Relaxed surfaces of BScN2 (I-42d)

Miller indices refer to the conventional cell with roughly a = 4.7 Å, c = 6.3 Å. A slab's termination, or an adsorbate's site, needn't be the most stable one. Unless it was free, the lattice is the bulk crystal's, which may come from another functional.

A (114) slab (16 B, 32 N and 16 Sc atoms), relaxed in r2SCAN with the first 24 atoms held:
64
Lattice="6.7644 0 0 3.3822 7.4004 0 0 0 25.4476" pbc="T T F"
N 1.371 2.423 10.879
Sc 1.691 0.28 11.009
B 5.073 0.28 11.009
N 5.393 1.838 11.139
N 3.702 4.577 11.565
Sc 3.382 2.435 11.695
B 6.764 2.435 11.695
N 6.445 3.992 11.825
N 8.136 6.732 12.251
B 5.073 4.589 12.381
Sc 8.456 4.589 12.381
N 5.393 6.147 12.511
N 7.084 1.486 12.937
Sc 3.382 6.744 13.067
B 6.764 6.744 13.067
N 3.062 0.901 13.196
N 4.753 3.64 13.623
B 1.691 1.498 13.753
Sc 5.073 1.498 13.753
N 2.011 3.055 13.882
N 7.084 5.794 14.309
B 3.382 3.652 14.439
Sc 6.764 3.652 14.439
N 3.062 5.21 14.568
Sc 7.583 7.042 6.886
N 9.411 6.332 7.001
B 6.687 4.029 7.635
N 6.454 5.376 7.556
N 6.885 2.784 7.945
Sc 2.848 4.619 7.992
N 4.66 1.068 8.142
Sc 6.704 0.449 8.272
B 5.391 6.077 8.322
N 2.092 0.116 8.445
B 3.351 0.999 8.959
N 3.041 2.587 9.119
N 4.57 5.154 9.17
Sc 5.107 2.822 9.274
B 1.966 3.204 9.847
N 8.674 4.721 9.835
N 3.672 0.275 10.31
B 3.354 5.455 10.323
Sc 6.808 5.532 10.312
N 9.863 6.988 10.411
B 8.538 5.984 14.833
N 1.251 0.466 14.977
Sc 5.081 5.845 15.329
N 8.813 7.342 15.334
B 6.681 0.771 15.477
N 6.308 2.14 15.713
N 3.667 2.877 15.731
B 4.997 2.676 16.422
Sc 2.848 1.16 16.522
N 5.49 4.224 16.784
B 6.568 5.092 17.291
N 6.219 6.539 17.328
Sc 3.239 4.257 17.41
N 7.92 4.623 17.571
Sc 8.522 7.026 17.568
N 4.789 1.755 17.672
N 3.673 6.202 17.735
Sc 6.851 2.607 17.801
B 4.83 7.054 17.801
N 1.351 1.1 17.949
